Relaxed structures: R-3m MgCN2(11-20) on P-1 Mg2V2O7(001)

2 cells of MgCN2(11-20) on 2 of Mg2V2O7(001), with [1-10-1] along [100]; the film is strained by +3.5% and −4.5% in the plane and +0.7% along its normal. The learned potential PET-MAD placed the film on the substrate, for up to three pairs of terminations. DFT then relaxed up to 6 Å on each side of the interface, with the rest of the substrate held and the rest of the film rigid, and the same atoms of each slab alone.

The interface (24 C, 40 Mg, 48 N, 56 O and 16 V atoms), relaxed in r2SCAN+rVV10:
184
Lattice="4.923 0 0 -1.5686 10.6184 0 0 0 53.76" pbc="T T F"
O 2.635 3.109 7.33
O 1.851 8.419 7.33
O 0.972 0.848 7.598
O 0.188 6.157 7.598
Mg 4.03 4.484 7.909
Mg 3.246 9.793 7.909
V 1.551 2.268 8.287
V 0.766 7.577 8.287
O 0.281 3.264 8.87
O -0.503 8.573 8.87
O 2.878 5.15 9.279
O 2.094 10.459 9.279
O 2.238 2.033 9.953
O 1.454 7.342 9.953
V 3.203 0.669 10.604
V 2.418 5.978 10.604
Mg 0.738 3.04 11.095
Mg -0.047 8.349 11.095
O 4.592 1.285 11.382
O 3.808 6.594 11.382
O 1.476 4.901 11.536
O 0.691 10.211 11.536
O 4.184 3.85 12.368
O 3.4 9.159 12.368
O 1.911 2.145 12.62
O 1.127 7.454 12.62
Mg 0.844 0.385 12.83
Mg 0.059 5.694 12.83
V 3.266 2.856 13.392
V 2.482 8.165 13.392
O 4.317 1.557 14.086
O 3.533 6.866 14.086
O 2.767 3.76 14.667
O 1.983 9.069 14.667
O 0.384 5.254 14.838
O -0.4 10.564 14.838
V 0.088 1.019 15.641
V -0.697 6.328 15.641
Mg 1.562 4.243 16.151
Mg 0.778 9.553 16.151
O 0.874 2.345 16.319
O 0.089 7.654 16.319
O 3.579 0.575 16.57
O 2.794 5.884 16.57
O 0.237 5.246 17.411
O -0.547 10.556 17.411
O 2.942 3.476 17.662
O 2.158 8.785 17.662
Mg 2.254 1.578 17.83
Mg 1.469 6.887 17.83
V 3.728 4.802 18.34
V 2.944 10.112 18.34
O 3.432 0.567 19.142
O 2.647 5.876 19.142
O 1.049 2.061 19.314
O 0.265 7.37 19.314
O -0.501 4.264 19.894
O -1.286 9.573 19.894
V 0.55 2.966 20.588
V -0.234 8.275 20.588
Mg 3.757 0.127 21.151
Mg 2.973 5.437 21.151
O 1.139 8.989 21.292
O 1.913 3.655 21.36
O 4.548 1.964 21.605
O 3.76 7.263 21.605
O 2.333 0.908 22.431
O 1.52 6.254 22.526
O 4.176 4.53 22.639
O 3.383 9.821 22.6
Mg 2.259 8.11 22.737
Mg 3.092 2.761 22.871
V -0.137 10.432 23.383
V 0.545 5.241 23.507
O 0.866 9.033 23.922
O 1.648 3.947 24.121
O 1.005 0.602 24.744
O -0.083 6.075 24.775
O 3.534 2.302 25.035
V 2.381 3.39 25.667
O 2.261 7.496 25.713
V 1.241 8.834 25.71
O 2.031 10.186 26.205
Mg -0.098 1.172 26.263
Mg 3.787 6.528 26.442
O 3.157 4.537 26.613
O -0.185 8.584 26.592
O 1.209 2.746 26.692
N 0.164 0.423 28.363
N -0.59 6.785 28.442
C 4.03 1.048 28.549
Mg 2.225 3.669 28.527
C 0.507 6.218 28.543
Mg -0.889 8.975 28.46
N 3.018 1.704 28.641
N 1.567 5.652 28.645
Mg 1.481 1.015 30.018
N 2.611 8.435 29.993
C 1.516 8.976 30.016
N 0.42 9.515 30.035
N 0.867 3.076 30.084
C -0.215 3.647 30.098
N 3.629 4.218 30.109
Mg 3.042 6.294 30.066
N 0.064 0.448 31.658
C 3.892 0.996 31.698
N 2.798 1.542 31.735
Mg 2.249 3.651 31.723
N 1.711 5.769 31.743
C 0.618 6.318 31.715
N -0.475 6.869 31.687
Mg -0.977 8.971 31.691
Mg 1.413 1 33.323
N 0.885 3.118 33.34
C -0.213 3.657 33.344
N 3.612 4.196 33.346
Mg 3.09 6.316 33.331
N 2.572 8.443 33.319
C 1.469 8.971 33.326
N 0.365 9.498 33.331
N 0.078 0.532 34.971
C 3.874 1.009 34.968
N 2.745 1.481 34.967
Mg 2.249 3.656 34.968
N 1.755 5.841 34.971
C 0.628 6.318 34.968
N -0.501 6.79 34.967
Mg -0.997 8.966 34.968
Mg 1.411 1.002 36.602
N 0.916 3.186 36.604
C -0.21 3.663 36.601
N 3.584 4.136 36.6
Mg 3.088 6.311 36.602
N 2.593 8.495 36.604
C 1.467 8.973 36.601
N 0.338 9.445 36.6
N 0.078 0.532 38.237
C 3.874 1.009 38.235
N 2.745 1.481 38.234
Mg 2.249 3.656 38.235
N 1.755 5.841 38.237
C 0.628 6.318 38.235
N -0.501 6.79 38.234
Mg -0.997 8.966 38.235
Mg 1.411 1.002 39.868
N 0.916 3.186 39.87
C -0.21 3.663 39.868
N 3.584 4.136 39.867
Mg 3.088 6.311 39.868
N 2.593 8.495 39.87
C 1.467 8.973 39.868
N 0.338 9.445 39.867
N 0.078 0.532 41.504
C 3.874 1.009 41.501
N 2.745 1.481 41.5
Mg 2.249 3.656 41.501
N 1.755 5.841 41.504
C 0.628 6.318 41.501
N -0.501 6.79 41.5
Mg -0.997 8.966 41.501
Mg 1.415 1.004 43.103
N 0.883 3.116 43.141
C -0.212 3.658 43.139
N 3.616 4.201 43.138
Mg 3.092 6.313 43.103
N 2.56 8.425 43.141
C 1.465 8.968 43.139
N 0.37 9.51 43.138
N 0.017 0.413 44.745
N 2.814 1.599 44.741
N 1.694 5.722 44.745
N -0.432 6.908 44.741
C 3.877 1.006 44.75
C 0.631 6.316 44.75
Mg 2.253 3.66 44.878
Mg -0.992 8.969 44.878
Mg 1.418 1.005 46.182
Mg 3.095 6.314 46.182
N 0.787 2.939 46.409
C -0.205 3.658 46.44
N 3.724 4.376 46.402
N 2.465 8.248 46.409
C 1.472 8.967 46.44
N 0.478 9.685 46.402

The strained slab of R-3m MgCN2(11-20) alone (24 C, 24 Mg and 48 N atoms), relaxed in r2SCAN+rVV10:
96
Lattice="4.923 0 0 -1.5686 10.6184 0 0 0 32" pbc="T T F"
N 4.864 0.278 7.016
C 3.872 1.002 6.988
N 2.881 1.726 7.017
N 1.618 5.587 7.016
C 0.626 6.311 6.988
N -0.365 7.036 7.017
Mg 2.249 3.657 7.237
Mg -0.997 8.966 7.237
Mg 1.41 1.002 8.538
Mg 3.087 6.311 8.538
N 0.855 3.066 8.674
C -0.213 3.657 8.671
N 3.642 4.247 8.676
N 2.532 8.375 8.674
C 1.464 8.966 8.671
N 0.396 9.556 8.676
N 0.038 0.446 10.268
C 3.87 1.002 10.27
N 2.778 1.559 10.268
Mg 2.247 3.657 10.324
N 1.715 5.755 10.267
C 0.624 6.312 10.27
N -0.468 6.869 10.268
Mg -0.999 8.966 10.324
Mg 1.407 1.002 11.894
N 0.883 3.122 11.922
C -0.216 3.657 11.923
N 3.607 4.192 11.923
Mg 3.084 6.311 11.894
N 2.561 8.431 11.922
C 1.461 8.966 11.923
N 0.361 9.502 11.923
C 3.87 1.006 13.548
N 2.741 1.478 13.547
Mg 2.245 3.654 13.548
C 0.624 6.315 13.548
N -0.505 6.787 13.547
Mg -1.001 8.963 13.548
N 0.073 0.529 13.55
N 1.75 5.838 13.55
Mg 1.406 0.999 15.181
N 0.912 3.183 15.183
C -0.215 3.661 15.181
N 3.58 4.133 15.18
Mg 3.083 6.308 15.181
N 2.589 8.493 15.183
C 1.463 8.97 15.181
N 0.334 9.442 15.18
N 0.073 0.529 16.817
C 3.87 1.006 16.814
N 2.741 1.478 16.813
Mg 2.245 3.654 16.814
N 1.75 5.838 16.817
C 0.624 6.315 16.814
N -0.505 6.787 16.813
Mg -1.001 8.963 16.814
Mg 1.406 0.999 18.448
N 0.912 3.183 18.45
C -0.215 3.661 18.447
N 3.58 4.133 18.447
Mg 3.083 6.308 18.448
N 2.589 8.493 18.45
C 1.463 8.97 18.447
N 0.334 9.442 18.447
N 0.073 0.529 20.083
C 3.87 1.006 20.081
N 2.741 1.478 20.08
Mg 2.245 3.654 20.081
N 1.75 5.838 20.083
C 0.624 6.315 20.081
N -0.505 6.787 20.08
Mg -1.001 8.963 20.081
Mg 1.411 1.001 21.682
N 0.879 3.113 21.721
C -0.216 3.655 21.718
N 3.612 4.198 21.718
Mg 3.088 6.31 21.682
N 2.556 8.422 21.721
C 1.461 8.965 21.718
N 0.366 9.508 21.718
N 0.013 0.41 23.325
C 3.873 1.004 23.33
N 2.809 1.596 23.32
N 1.69 5.719 23.325
C 0.627 6.313 23.33
N -0.437 6.906 23.32
Mg 2.249 3.657 23.457
Mg -0.997 8.966 23.457
Mg 1.414 1.002 24.762
Mg 3.091 6.311 24.762
N 0.783 2.936 24.988
C -0.209 3.655 25.02
N 3.72 4.373 24.981
N 2.46 8.245 24.988
C 1.468 8.965 25.02
N 0.474 9.682 24.981
